Relaxed structures: amorphous Sn67Zn23W10 oxide

A learned potential made each cell by melting and quenching, and DFT then relaxed it at 0 K.

A cell of the glass, with its volume free (O63Sn23W3Zn8), relaxed in r2SCAN+rVV10:
97
Lattice="10.7539 0 0 0 10.7539 0 0 0 10.7539" pbc="T T T"
O 10.429 3.995 0.026
Sn 5.837 5.226 0.001
O 9.642 9.375 0.049
O 7.79 5.252 0.268
O 10.618 1.249 0.434
O 10.37 6.756 0.365
O 6.362 8.27 0.375
O 1.427 9.938 0.391
Sn 3.226 0.176 0.623
O 4.936 1.32 0.64
O 7.37 2.562 0.667
O 2.046 5.708 0.856
Sn 9.29 2.585 1.064
O 4.647 6.576 1.15
O 4.036 9.132 1.235
Sn 0.261 5.251 1.577
Sn 6.582 0.914 1.729
Sn 10.638 10.355 1.721
O 5.369 4.385 1.863
W 3.392 4.829 1.922
O 1.714 3.726 2.206
O 8.801 0.868 2.337
Sn 5.5 8.132 2.271
O 2.961 0.608 2.548
O 0.827 8.782 2.506
O 9.85 3.768 2.565
O 6.41 9.937 2.795
O 0.425 1.044 3.248
O 3.148 6.011 3.18
O 3.754 3.409 3.28
O 7.209 7.48 3.341
O 6.425 1.906 3.443
O 10.55 6.098 3.371
Sn 2.186 2.103 3.464
Sn 5.738 3.742 3.763
O 9.435 9.415 3.855
O 4.588 8.121 4.035
O 7.607 4.518 4.058
Sn 0.229 7.954 4.142
Sn 9.644 4.426 4.45
Sn 7.463 9.235 4.403
Sn 9.596 0.837 4.456
O 5.326 5.689 4.455
O 2.061 7.536 4.975
Sn 7.156 6.249 5.074
W 3.727 6.83 5.111
O 7.901 0.227 5.266
O 9.46 2.639 5.401
O 2.044 2.121 5.502
Zn 6.461 1.406 5.591
O 5.296 2.936 5.572
O 0.544 4.663 5.689
O 3.274 5.127 5.729
O 9.058 5.896 5.662
O 10.644 0.001 5.97
O 7.225 8.054 5.993
O 10.565 7.928 6.089
O 5.6 10.463 6.287
O 4.349 7.502 6.633
Sn 2.13 3.828 6.727
O 6.554 5.474 6.919
Sn 10.683 6.121 7.035
O 3.087 10.598 7.024
Sn 1.327 0.68 7.101
Zn 9.756 9.281 7.183
Sn 5.607 3.818 7.326
O 7.211 2.467 7.376
Zn 9.204 3.02 7.414
Zn 6.15 7.213 7.727
W 4.722 10.392 7.834
O 0.908 2.467 7.898
O 3.73 3.463 7.944
O 1.558 5.298 8.029
O 9.489 4.853 8.122
O 8.487 10.113 8.329
O 0.567 10.103 8.494
O 5.281 1.174 8.576
O 10.398 7.397 8.63
O 5.767 8.998 8.571
O 7.79 7.274 8.991
O 9.116 2.117 9.215
O 4.981 6.409 9.276
Sn 7.14 1.87 9.395
O 6.003 3.623 9.388
Zn 9.886 0.319 9.458
Zn 2.747 5.622 9.512
O 3.739 9.97 9.537
Sn 9.114 5.967 9.736
O 2.477 7.564 9.68
Sn 7.695 9.079 9.85
Zn 0.886 2.626 9.933
Zn 4.107 2.655 9.862
Sn 0.713 8.446 9.998
Sn 4.362 8.126 10.243
O 2.508 1.716 10.253
O 7.242 0.177 10.577
O 3.838 4.426 10.711

A cell of the glass, with its volume free (O66Sn23W4Zn8), relaxed in r2SCAN+rVV10:
101
Lattice="10.9081 0 0 0 10.9081 0 0 0 10.9081" pbc="T T T"
O 3.152 0.51 0.012
O 10.189 4.12 0.256
Sn 5.542 5.168 0.295
O 2.218 2.927 0.47
O 3.89 6.54 0.537
O 6.397 7.113 0.462
Zn 8.38 3.987 0.626
Sn 8.258 7.941 0.735
Sn 4.098 2.164 0.822
Sn 7.129 10.76 0.759
O 1.196 7.85 0.889
Zn 10.659 6.074 0.965
Sn 4.838 8.352 0.967
Zn 2.039 9.928 1.07
O 5.796 1.157 1.425
O 8.998 9.728 1.446
O 4.39 4.044 1.62
O 6.996 4.821 1.651
O 9.042 6.718 2.067
O 6.537 9.171 2.056
O 0.98 0.126 2.193
O 3.339 8.822 2.203
O 9.134 3.853 2.619
O 9.084 0.991 2.684
O 0.743 5.68 2.691
Sn 1.991 7.29 2.675
O 3.539 1.791 2.755
Sn 10.283 10.168 3.026
O 6.871 2.543 3.302
Zn 5.31 1.159 3.407
Sn 8.02 5.547 3.353
Sn 3.794 3.979 3.517
O 3.319 6.099 3.503
W 8.587 2.413 3.648
O 0.608 8.451 3.609
Zn 1.713 1.33 3.72
O 6.879 7.013 4.034
O 1.989 3.489 4.091
Sn 6.951 8.996 4.12
O 6.697 0.082 4.241
O 8.991 8.978 4.229
O 5.376 4.949 4.322
Sn 0.433 4.712 4.441
Zn 4.877 6.818 4.384
O 4.921 8.766 4.4
O 10.363 2.837 4.501
O 9.643 5.97 4.614
O 0.021 0.056 4.739
O 4.819 2.552 4.87
O 7.984 4.122 4.922
Sn 10.436 7.712 5.138
O 8.452 1.602 5.489
O 2.094 1.19 5.68
Sn 6.198 3.797 5.706
O 1.094 6.365 5.683
O 2.428 9.059 6.034
Sn 6.841 0.523 6.23
Sn 4.361 9.23 6.249
Zn 3.686 1.894 6.303
O 6.708 9.293 6.297
O 4.831 0.277 6.382
O 0.327 4.049 6.416
Sn 1.105 10.488 6.38
Sn 10.076 2.435 6.499
O 4.552 7.04 6.498
O 10.546 8.86 6.76
O 4.116 4.063 6.934
O 6.38 2.36 7.159
O 6.473 5.144 7.199
O 10.808 0.84 7.433
Sn 0.945 5.582 7.609
W 4.613 5.645 7.664
O 9.925 6.049 7.836
O 7.772 0.052 8.006
O 8.936 2.515 8.215
O 8.035 7.594 8.175
O 2.63 10.738 8.23
Zn 8.103 5.577 8.35
O 4.907 9.148 8.291
O 2.893 5.862 8.419
Sn 6.921 9.151 8.389
O 1.196 3.777 8.689
O 1.058 7.429 8.684
Sn 10.029 8.007 8.666
Sn 9.574 0.721 9.114
O 5.162 0.927 9.108
Sn 6.801 2.511 9.14
O 5.291 5.985 9.29
O 10.285 9.836 9.426
W 3.923 10.556 9.439
O 7.46 4.347 9.792
O 0.034 1.782 10.174
Sn 2.274 7.032 10.233
O 7.701 9.367 10.241
O 5.189 3.237 10.277
O 3.17 8.891 10.295
O 7.948 1.337 10.435
W 0.808 3.433 10.408
O 9.567 7.082 10.429
O 1.295 5.366 10.707
O 5.359 9.925 10.777

A cell of the glass, with its volume free (O66Sn23W4Zn8), relaxed in r2SCAN+rVV10:
101
Lattice="10.8316 0 0 0 10.8316 0 0 0 10.8316" pbc="T T T"
O 8.033 5.506 0.023
O 7.871 1.169 0.064
O 4.043 1.988 0.296
O 0.256 2.788 0.314
Sn 4.948 8.529 0.281
Sn 5.852 0.962 0.446
Sn 1.882 8.963 0.43
Sn 9.524 6.653 0.578
W 9.459 2.124 0.688
O 3.222 7.513 0.663
Sn 6.25 5.552 0.756
O 0.341 7.978 1.213
O 1.848 10.81 1.196
Zn 2.894 5.783 1.372
O 4.808 10.342 1.401
O 7.773 9.842 1.511
O 6.136 7.525 1.568
O 8.651 3.357 1.687
O 4.61 4.978 1.668
O 9.818 0.969 2.009
O 6.036 2.2 1.974
O 10.462 5.562 2.053
Zn 4.452 3.272 2.487
O 8.931 7.544 2.498
Sn 3.302 0.222 2.632
O 2.732 2.285 2.65
O 7.269 5.414 2.716
O 3.028 9.004 2.91
O 2.109 6.597 3.017
Sn 0.095 7.468 3.145
Sn 8.673 10.344 3.138
Sn 9.13 4.588 3.2
Sn 7.02 7.314 3.356
O 10.432 9.602 3.577
O 4.822 0.459 3.939
Zn 6.565 2.197 3.851
O 4.914 7.163 3.921
O 10.56 3.355 3.969
Sn 1.405 2.367 4.141
O 1.972 0.362 4.241
O 8.089 1.068 4.17
W 3.233 7.678 4.178
O 5.078 3.388 4.333
O 7.54 9.012 4.359
O 8.028 3.712 4.652
O 10.55 6.141 4.707
O 1.162 8.245 4.781
O 7.663 6.607 5.227
Sn 0.563 10.158 5.359
O 2.539 6.321 5.515
O 3.556 8.946 5.503
O 0.257 1.45 5.714
O 2.218 3.368 5.714
Zn 9.623 2.883 5.792
Sn 4.487 10.748 5.776
Zn 8.157 0.635 6.023
Sn 4.312 3.636 6.121
O 9.492 9.948 6.128
Sn 7.266 4.84 6.153
W 0.834 6.543 6.195
Sn 8.279 8.295 6.227
O 5.247 5.529 6.27
O 6.423 10.741 6.33
O 3.78 1.625 6.542
O 6.223 3.113 6.776
O 9.19 4.469 6.883
O 9.802 7.277 7.009
O 1.68 10.587 7.103
Sn 1.85 1.843 7.229
O 1.287 7.968 7.231
O 8.439 1.974 7.328
O 0.847 5.202 7.354
O 6.708 8.226 7.524
O 4.376 10.1 7.698
O 3.739 3.886 8.079
Sn 5.496 6.584 8.058
O 3.703 7.31 8.092
O 0.226 2.592 8.16
O 7.057 5.23 8.177
Sn 2.737 9.036 8.21
Sn 6.303 10.274 8.269
Zn 9.674 1.117 8.497
O 8.316 10.328 8.537
Sn 7.046 3.048 8.633
Sn 10.185 4.374 8.613
Zn 10.507 7.801 8.769
O 5.936 1.366 9.157
O 2.539 1.867 9.173
O 1.065 8.993 9.461
O 8.843 3.183 9.666
W 3.761 3.282 9.831
O 10.578 5.943 9.756
O 5.607 3.859 10.043
O 5.546 6.822 10.069
O 3.512 9.578 10.054
O 9.118 8.165 10.153
O 6.342 9.761 10.222
O 10.222 0.476 10.251
Sn 8.564 10.008 10.519
Zn 1.37 1.225 10.626
O 2.73 4.441 10.637

A cell of the glass, with its volume free (O65Sn24W3Zn8), relaxed in r2SCAN+rVV10:
100
Lattice="10.8211 0 0 0 10.8211 0 0 0 10.8211" pbc="T T T"
O 10.132 4.171 0.05
O 7.64 5.354 0.291
O 10.375 9.532 0.322
Zn 4.942 2.52 0.46
O 9.625 7.033 0.555
Zn 2.195 5.511 0.709
O 3.568 1.21 0.75
O 6.504 1.472 0.961
O 1.521 7.355 1.021
Sn 0.045 0.565 1.062
W 9.277 5.321 1.096
O 7.339 9.819 1.18
O 5.216 4.179 1.281
O 4.707 9.504 1.251
Zn 9.088 8.703 1.525
W 6.032 8.322 1.585
O 1.656 10.278 1.684
O 8.997 1.046 1.862
O 5.103 6.681 1.951
O 0.416 2.401 2.272
O 2.624 4.495 2.28
Sn 3.547 10.812 2.344
O 8.343 4.176 2.379
O 10.531 5.469 2.484
O 7.647 7.677 2.46
Sn 7.074 0.475 2.69
Sn 1.259 8.504 2.695
O 10.269 9.369 3.025
Sn 9.309 2.632 3.124
Sn 4.434 4.953 3.061
O 5.185 0.782 3.331
O 3.103 9.052 3.379
O 5.781 8.822 3.506
Sn 1.909 2.998 3.616
O 2.511 1.003 3.713
O 7.38 2.049 3.961
O 3.79 3.336 4.216
O 5.967 4.333 4.193
O 7.923 10.144 4.155
O 1.034 7.333 4.258
O 10.057 1.335 4.429
Sn 10.54 5.834 4.467
O 3.698 6.329 4.542
O 8.611 6.37 4.472
Sn 7.678 8.131 4.524
Zn 7.73 4.711 4.579
O 1.391 4.669 4.729
Sn 4.319 8.216 4.734
O 9.674 3.872 4.809
Sn 5.472 2.407 4.866
Sn 9.91 10.248 4.906
O 1.041 9.876 5.384
O 1.473 2.243 5.591
O 6.061 7.51 5.631
Sn 2.486 0.444 5.741
O 9.243 8.596 5.781
O 4.322 1.217 6.048
Sn 2.347 5.766 6.128
O 3.777 9.535 6.116
Sn 10.39 2.391 6.185
O 0.012 6.26 6.435
O 7.215 4.976 6.558
Zn 0.471 8.283 6.579
O 9.976 0.448 6.775
O 8.496 2.551 6.822
O 6.055 2.704 6.9
O 4.17 5.332 7.099
O 2.301 7.545 7.058
Sn 5.989 6.36 7.349
O 1.831 4.49 7.612
Zn 5.441 1.024 7.734
O 2.016 0.311 7.803
Zn 9.412 6.615 7.812
W 7.526 3.613 7.869
O 0.086 2.513 8.148
O 7.676 7.289 8.062
Sn 3.43 8.903 8.06
O 5.1 7.896 8.285
O 9.08 4.582 8.371
O 10.745 9.106 8.428
Sn 0.002 0.339 8.561
Sn 3.475 4.371 8.82
O 4.445 10.553 8.806
O 7.038 10.644 8.751
O 6.054 4.904 8.882
Zn 6.807 8.779 8.886
Sn 0.261 4.351 9.018
O 0.184 6.422 9.123
O 4.118 2.495 9.269
O 7.218 2.606 9.378
Sn 3.002 0.753 9.679
O 2.381 9.109 9.732
O 9.551 0.933 10.092
Sn 0.612 8.124 10.129
O 1.126 0.991 10.206
O 1.89 4.129 10.165
O 3.84 5.826 10.194
Sn 7.625 0.834 10.314
O 6.31 7.665 10.698
Sn 5.735 5.635 10.799

A cell of the glass, with its volume free (O66Sn23W4Zn8), relaxed in r2SCAN+rVV10:
101
Lattice="10.89 0 0 0 10.89 0 0 0 10.89" pbc="T T T"
O 8.71 4.46 0.091
O 0.665 4.646 0.062
Sn 6.131 0.135 0.598
O 0.788 9.632 0.587
Sn 5.548 7.735 0.678
Sn 3.006 9.871 0.811
O 4.238 0.834 0.896
O 9.624 1.895 1.22
Sn 8.214 6.056 1.224
O 9.501 7.594 1.219
O 6.915 2.052 1.322
O 3.355 3.515 1.409
Sn 0.646 7.626 1.409
O 4.833 9.408 1.449
Sn 0.321 0.69 1.492
O 4.45 6.265 1.475
Zn 1.58 4.179 1.646
O 2.535 8.157 1.901
Sn 5.079 4.33 1.987
O 7.357 10.465 2.041
O 7.002 4.767 2.215
O 2.184 0.084 2.292
O 6.936 7.503 2.258
O 1.177 2.432 2.401
Zn 8.632 8.999 2.382
Sn 3.256 1.827 2.475
O 1.299 5.901 2.508
Sn 8.307 1.271 2.629
O 9.904 10.62 2.671
O 9.412 5.782 3.225
Sn 3.337 6.724 3.212
O 5.077 2.476 3.319
O 0.134 7.991 3.356
O 4.256 5.029 3.733
O 8.794 2.93 3.816
Zn 7.849 4.632 3.93
Zn 0.174 9.79 4.088
W 0.079 6.137 4.164
O 4.507 8.062 4.151
Sn 6.479 7.739 4.315
O 8.267 8.61 4.324
Zn 0.769 2.615 4.381
O 7.795 0.658 4.539
O 2.901 2.494 4.519
O 0.763 0.761 4.551
O 0.416 4.451 4.665
O 2.017 6.712 4.776
O 6.926 5.924 5.079
W 4.576 2.471 5.31
O 4.731 0.746 5.589
O 6.406 3.271 5.555
O 1.93 9.6 5.55
Zn 4.217 9.611 5.63
Sn 8.298 2.273 5.657
O 10.609 6.893 5.78
O 6.166 9.181 5.764
O 10.01 9.932 5.813
Sn 8.012 9.979 5.884
O 10.364 2.095 6.349
Sn 0.621 0.201 6.447
Sn 1.692 7.833 6.421
O 8.706 4.067 6.595
O 4.15 3.176 6.918
Sn 6.924 5.042 6.924
O 7.919 0.945 7.077
O 3.593 8.362 7.132
O 2.289 0.885 7.378
Zn 9.834 6.963 7.628
O 5.049 5.566 7.66
O 7.922 6.577 7.686
Sn 10.288 3.454 7.79
O 2.319 6.438 7.762
O 0.44 8.474 7.814
O 8.188 9.541 7.93
O 10.716 5.311 8.23
O 5.746 7.916 8.224
W 4.162 7.13 8.415
O 0.035 0.216 8.454
O 6.624 3.654 8.476
O 1.197 3.024 8.593
Sn 8.675 0.468 8.883
Sn 4.644 3.873 8.918
W 2.077 1.35 9.132
Sn 7.557 8.028 9.122
O 9.194 2.51 9.256
O 3.612 2.226 9.439
Sn 1.423 5.592 9.411
O 9.47 7.68 9.488
O 3.454 5.361 9.577
Sn 10.817 9.179 9.606
O 6.933 1.102 9.822
O 2.619 10.563 9.809
O 3.96 7.86 10.074
O 1.089 7.369 10.341
Sn 7.34 3.071 10.432
O 9.373 10.357 10.431
O 6.547 9.229 10.465
O 6.935 6.62 10.575
O 1.011 1.577 10.694
O 5.552 3.925 10.805
Zn 10.329 3.203 10.888
